Relaxed crystal structures

SnO(SO4) (C2/c), relaxed in r2SCANh:
{"group": "C2/c", "cell": {"a": 6.964, "b": 8.269, "c": 7.078, "beta": 115.8}, "sites": [["Sn", "4a", 0, 0, 0], ["S", "4e", 0, 0.3361, 0.25], ["O", "4e", 0, 0.9121, 0.25], ["O", "8f", 0.087, 0.2345, 0.1345], ["O", "8f", 0.1701, 0.4392, 0.3989]]}

Sn8O8(TeO4)(SO4)7 (C2), relaxed in r2SCANh:
{"group": "C2", "cell": {"a": 18.308, "b": 8.415, "c": 12.858, "beta": 130.62}, "sites": [["Sn", "4c", 0.0636, 0, 0.4403], ["Sn", "4c", 0.0657, 0.4878, 0.9401], ["Sn", "4c", 0.1883, 0.4907, 0.8107], ["Sn", "4c", 0.1932, 0.0046, 0.3252], ["Te", "2a", 0, 0.8355, 0], ["S", "2b", 0, 0.3318, 0.5], ["S", "4c", 0.1224, 0.6695, 0.3712], ["S", "4c", 0.1242, 0.1589, 0.8735], ["S", "4c", 0.2466, 0.8267, 0.7487], ["O", "2a", 0, 0.4073, 0], ["O", "2b", 0, 0.9136, 0.5], ["O", "4c", 0.0485, 0.4332, 0.6216], ["O", "4c", 0.0512, 0.9605, 0.1468], ["O", "4c", 0.0515, 0.2605, 0.8571], ["O", "4c", 0.0522, 0.7689, 0.3624], ["O", "4c", 0.0721, 0.2321, 0.5142], ["O", "4c", 0.0732, 0.5794, 0.2433], ["O", "4c", 0.0753, 0.0545, 0.7534], ["O", "4c", 0.0915, 0.7115, 0.0268], ["O", "4c", 0.1254, 0.5722, 0.8725], ["O", "4c", 0.1348, 0.0903, 0.3941], ["O", "4c", 0.1668, 0.5573, 0.4861], ["O", "4c", 0.1722, 0.0606, 0.9971], ["O", "4c", 0.1741, 0.7214, 0.7286], ["O", "4c", 0.1827, 0.2332, 0.2459], ["O", "4c", 0.1961, 0.2564, 0.8848], ["O", "4c", 0.1976, 0.7695, 0.3938], ["O", "4c", 0.1999, 0.9406, 0.6357], ["O", "4c", 0.2036, 0.414, 0.1222], ["O", "4c", 0.2466, 0.9136, 0.2498]]}

Sn8MoO12(SO4)7 (C2), relaxed in r2SCANh:
{"group": "C2", "cell": {"a": 18.319, "b": 8.395, "c": 12.865, "beta": 130.41}, "sites": [["Sn", "4c", 0.0638, 0, 0.4404], ["Sn", "4c", 0.0651, 0.4867, 0.9394], ["Sn", "4c", 0.1876, 0.491, 0.81], ["Sn", "4c", 0.1944, 0.0051, 0.3267], ["Mo", "2a", 0, 0.8407, 0], ["S", "2b", 0, 0.3327, 0.5], ["S", "4c", 0.1219, 0.6685, 0.3702], ["S", "4c", 0.1245, 0.157, 0.8737], ["S", "4c", 0.2467, 0.8282, 0.7491], ["O", "2a", 0, 0.4052, 0], ["O", "2b", 0, 0.9131, 0.5], ["O", "4c", 0.0481, 0.4343, 0.6212], ["O", "4c", 0.0514, 0.7696, 0.3596], ["O", "4c", 0.0522, 0.2583, 0.859], ["O", "4c", 0.0567, 0.9598, 0.146], ["O", "4c", 0.0719, 0.2326, 0.5139], ["O", "4c", 0.0735, 0.5742, 0.245], ["O", "4c", 0.0749, 0.0533, 0.7534], ["O", "4c", 0.0835, 0.7136, 0.0187], ["O", "4c", 0.1252, 0.5724, 0.8728], ["O", "4c", 0.136, 0.0901, 0.396], ["O", "4c", 0.1662, 0.5593, 0.487], ["O", "4c", 0.1728, 0.0579, 0.9967], ["O", "4c", 0.1749, 0.7235, 0.7316], ["O", "4c", 0.1834, 0.2336, 0.2464], ["O", "4c", 0.1955, 0.2557, 0.884], ["O", "4c", 0.1967, 0.7678, 0.3912], ["O", "4c", 0.1994, 0.941, 0.6355], ["O", "4c", 0.2029, 0.4175, 0.1228], ["O", "4c", 0.2489, 0.9135, 0.2527]]}

TiSn7O8(SO4)8 (P-1), relaxed in r2SCANh:
{"group": "P-1", "cell": {"a": 8.22, "b": 9.997, "c": 10.557, "alpha": 85.13, "beta": 67.09, "gamma": 66.19}, "sites": [["Ti", "1a", 0, 0, 0], ["Sn", "1g", 0, 0.5, 0.5], ["Sn", "2i", 0.2482, 0.1239, 0.3773], ["Sn", "2i", 0.2489, 0.6245, 0.875], ["Sn", "2i", 0.4973, 0.2496, 0.7508], ["S", "2i", 0.2097, 0.186, 0.0622], ["S", "2i", 0.2128, 0.6884, 0.5627], ["S", "2i", 0.2856, 0.0576, 0.6907], ["S", "2i", 0.2903, 0.561, 0.1857], ["O", "2i", 0.0527, 0.3195, 0.05], ["O", "2i", 0.0542, 0.8187, 0.5483], ["O", "2i", 0.1125, 0.078, 0.8148], ["O", "2i", 0.1143, 0.5887, 0.31], ["O", "2i", 0.1642, 0.0568, 0.0699], ["O", "2i", 0.1664, 0.5585, 0.5786], ["O", "2i", 0.19, 0.8182, 0.942], ["O", "2i", 0.2119, 0.3123, 0.4388], ["O", "2i", 0.2392, 0.2082, 0.1859], ["O", "2i", 0.2438, 0.7148, 0.6845], ["O", "2i", 0.2516, 0.0347, 0.5691], ["O", "2i", 0.2558, 0.5356, 0.0653], ["O", "2i", 0.2859, 0.4373, 0.8107], ["O", "2i", 0.2875, 0.9359, 0.3129], ["O", "2i", 0.3266, 0.1899, 0.678], ["O", "2i", 0.3385, 0.6899, 0.1686], ["O", "2i", 0.389, 0.1614, 0.9412], ["O", "2i", 0.3904, 0.6609, 0.4398], ["O", "2i", 0.4497, 0.4293, 0.198], ["O", "2i", 0.4501, 0.9281, 0.6991]]}

Sn8O8(SO4)7(SeO4) (C2), relaxed in r2SCANh:
{"group": "C2", "cell": {"a": 18.302, "b": 8.329, "c": 12.805, "beta": 130.55}, "sites": [["Sn", "4c", 0.0629, 0, 0.4386], ["Sn", "4c", 0.0637, 0.4943, 0.9385], ["Sn", "4c", 0.1877, 0.4962, 0.8117], ["Sn", "4c", 0.1904, 0.0018, 0.3185], ["Se", "2a", 0, 0.8362, 0], ["S", "2b", 0, 0.3344, 0.5], ["S", "4c", 0.1238, 0.6661, 0.3732], ["S", "4c", 0.1248, 0.1615, 0.8744], ["S", "4c", 0.2485, 0.8322, 0.7493], ["O", "2a", 0, 0.4095, 0], ["O", "2b", 0, 0.9128, 0.5], ["O", "4c", 0.048, 0.4368, 0.622], ["O", "4c", 0.0482, 0.9502, 0.1341], ["O", "4c", 0.0522, 0.2632, 0.8589], ["O", "4c", 0.0525, 0.7668, 0.3612], ["O", "4c", 0.0722, 0.2335, 0.5144], ["O", "4c", 0.0754, 0.5686, 0.2484], ["O", "4c", 0.0765, 0.0574, 0.7533], ["O", "4c", 0.0829, 0.7248, 0.0226], ["O", "4c", 0.1251, 0.5813, 0.8741], ["O", "4c", 0.1292, 0.0891, 0.3831], ["O", "4c", 0.17, 0.5587, 0.4922], ["O", "4c", 0.1729, 0.0611, 0.9976], ["O", "4c", 0.1759, 0.729, 0.7323], ["O", "4c", 0.18, 0.2338, 0.2401], ["O", "4c", 0.1967, 0.2615, 0.8871], ["O", "4c", 0.1975, 0.7669, 0.3915], ["O", "4c", 0.2012, 0.9402, 0.631], ["O", "4c", 0.2029, 0.4285, 0.1252], ["O", "4c", 0.2491, 0.9127, 0.2506]]}

Sn8WO12(SO4)7 (C2), relaxed in r2SCANh:
{"group": "C2", "cell": {"a": 18.321, "b": 8.404, "c": 12.871, "beta": 130.41}, "sites": [["Sn", "4c", 0.0639, 0, 0.4407], ["Sn", "4c", 0.0653, 0.486, 0.9396], ["Sn", "4c", 0.1876, 0.4904, 0.8098], ["Sn", "4c", 0.1946, 0.0053, 0.3273], ["W", "2a", 0, 0.8401, 0], ["S", "2b", 0, 0.3325, 0.5], ["S", "4c", 0.1218, 0.6689, 0.3702], ["S", "4c", 0.1244, 0.1566, 0.8736], ["S", "4c", 0.2466, 0.8277, 0.7491], ["O", "2a", 0, 0.405, 0], ["O", "2b", 0, 0.9132, 0.5], ["O", "4c", 0.0481, 0.4339, 0.6212], ["O", "4c", 0.0515, 0.7698, 0.3599], ["O", "4c", 0.0521, 0.2579, 0.859], ["O", "4c", 0.0573, 0.9597, 0.1471], ["O", "4c", 0.0719, 0.2324, 0.5139], ["O", "4c", 0.0734, 0.5756, 0.2445], ["O", "4c", 0.0747, 0.0529, 0.7534], ["O", "4c", 0.084, 0.7127, 0.0185], ["O", "4c", 0.1252, 0.5712, 0.8726], ["O", "4c", 0.1365, 0.0902, 0.3971], ["O", "4c", 0.1659, 0.559, 0.4864], ["O", "4c", 0.1727, 0.0577, 0.9966], ["O", "4c", 0.1748, 0.7229, 0.7316], ["O", "4c", 0.1836, 0.2334, 0.2468], ["O", "4c", 0.1954, 0.2551, 0.8837], ["O", "4c", 0.1968, 0.7682, 0.3916], ["O", "4c", 0.1993, 0.9409, 0.636], ["O", "4c", 0.2028, 0.4163, 0.1226], ["O", "4c", 0.2488, 0.9136, 0.2529]]}

Sn7GeO8(SO4)8 (P-1), relaxed in r2SCANh:
{"group": "P-1", "cell": {"a": 8.203, "b": 9.914, "c": 10.476, "alpha": 76.67, "beta": 67.61, "gamma": 65.99}, "sites": [["Sn", "1a", 0, 0, 0], ["Sn", "2i", 0.1268, 0.6218, 0.1227], ["Sn", "2i", 0.2567, 0.2465, 0.2516], ["Sn", "2i", 0.3777, 0.8663, 0.378], ["Ge", "1h", 0.5, 0.5, 0.5], ["S", "2i", 0.0246, 0.9369, 0.684], ["S", "2i", 0.227, 0.3232, 0.5611], ["S", "2i", 0.2779, 0.1854, 0.9361], ["S", "2i", 0.4719, 0.5637, 0.8066], ["O", "2i", 0.01, 0.1893, 0.3373], ["O", "2i", 0.0659, 0.9062, 0.8145], ["O", "2i", 0.0708, 0.3007, 0.6807], ["O", "2i", 0.1056, 0.3179, 0.949], ["O", "2i", 0.1062, 0.431, 0.1811], ["O", "2i", 0.1405, 0.9253, 0.3119], ["O", "2i", 0.1501, 0.8124, 0.0664], ["O", "2i", 0.1755, 0.3517, 0.435], ["O", "2i", 0.1887, 0.9554, 0.5697], ["O", "2i", 0.2471, 0.0568, 0.9148], ["O", "2i", 0.2655, 0.4501, 0.5774], ["O", "2i", 0.314, 0.5407, 0.925], ["O", "2i", 0.3295, 0.1529, 0.0625], ["O", "2i", 0.3557, 0.5673, 0.1985], ["O", "2i", 0.3643, 0.6706, 0.4395], ["O", "2i", 0.3955, 0.1871, 0.5495], ["O", "2i", 0.4026, 0.0569, 0.3168], ["O", "2i", 0.4268, 0.5879, 0.6784], ["O", "2i", 0.4328, 0.2135, 0.8176], ["O", "2i", 0.4982, 0.6967, 0.8232]]}

Sn7SiO8(SO4)8 (P-1), relaxed in r2SCANh:
{"group": "P-1", "cell": {"a": 8.159, "b": 9.847, "c": 10.419, "alpha": 76.83, "beta": 67.94, "gamma": 66.43}, "sites": [["Sn", "1a", 0, 0, 0], ["Sn", "2i", 0.1279, 0.62, 0.1204], ["Sn", "2i", 0.2604, 0.2444, 0.2528], ["Sn", "2i", 0.3777, 0.862, 0.3798], ["Si", "1h", 0.5, 0.5, 0.5], ["S", "2i", 0.0252, 0.9371, 0.6826], ["S", "2i", 0.2289, 0.3282, 0.5598], ["S", "2i", 0.28, 0.1852, 0.9354], ["S", "2i", 0.47, 0.5624, 0.8021], ["O", "2i", 0.012, 0.1877, 0.3416], ["O", "2i", 0.0601, 0.9048, 0.8165], ["O", "2i", 0.0698, 0.3112, 0.6796], ["O", "2i", 0.1084, 0.3183, 0.9482], ["O", "2i", 0.1118, 0.4269, 0.1772], ["O", "2i", 0.1355, 0.9224, 0.3176], ["O", "2i", 0.1501, 0.8121, 0.0678], ["O", "2i", 0.1766, 0.3565, 0.4331], ["O", "2i", 0.1945, 0.9521, 0.5722], ["O", "2i", 0.2478, 0.0571, 0.9116], ["O", "2i", 0.2762, 0.4536, 0.5724], ["O", "2i", 0.3073, 0.5433, 0.9182], ["O", "2i", 0.3309, 0.1502, 0.0631], ["O", "2i", 0.3596, 0.5679, 0.1955], ["O", "2i", 0.3755, 0.6632, 0.442], ["O", "2i", 0.3919, 0.1888, 0.5509], ["O", "2i", 0.4039, 0.0536, 0.3181], ["O", "2i", 0.432, 0.5813, 0.6707], ["O", "2i", 0.4357, 0.2144, 0.8182], ["O", "2i", 0.4943, 0.6984, 0.8167]]}

HfSn7O8(SO4)8 (P-1), relaxed in r2SCANh:
{"group": "P-1", "cell": {"a": 8.226, "b": 10.08, "c": 10.56, "alpha": 85.67, "beta": 67.9, "gamma": 66.41}, "sites": [["Hf", "1a", 0, 0, 0], ["Sn", "1g", 0, 0.5, 0.5], ["Sn", "2i", 0.2476, 0.1264, 0.3758], ["Sn", "2i", 0.2535, 0.6179, 0.8736], ["Sn", "2i", 0.496, 0.7528, 0.2501], ["S", "2i", 0.209, 0.2001, 0.0632], ["S", "2i", 0.2114, 0.6944, 0.5616], ["S", "2i", 0.288, 0.5557, 0.189], ["S", "2i", 0.2934, 0.0522, 0.6857], ["O", "2i", 0.0511, 0.3287, 0.0488], ["O", "2i", 0.052, 0.8215, 0.5456], ["O", "2i", 0.1067, 0.5754, 0.3023], ["O", "2i", 0.1173, 0.0696, 0.8033], ["O", "2i", 0.1721, 0.0684, 0.064], ["O", "2i", 0.1772, 0.5613, 0.5642], ["O", "2i", 0.2015, 0.8036, 0.9448], ["O", "2i", 0.2065, 0.3115, 0.4465], ["O", "2i", 0.2284, 0.2222, 0.1919], ["O", "2i", 0.2299, 0.7182, 0.6898], ["O", "2i", 0.269, 0.0287, 0.5596], ["O", "2i", 0.2763, 0.5244, 0.0598], ["O", "2i", 0.2902, 0.9416, 0.3027], ["O", "2i", 0.2932, 0.4338, 0.8031], ["O", "2i", 0.3208, 0.6902, 0.1832], ["O", "2i", 0.3298, 0.1843, 0.6813], ["O", "2i", 0.3899, 0.1791, 0.949], ["O", "2i", 0.3901, 0.6771, 0.4465], ["O", "2i", 0.4459, 0.4327, 0.2107], ["O", "2i", 0.4531, 0.9243, 0.6996]]}
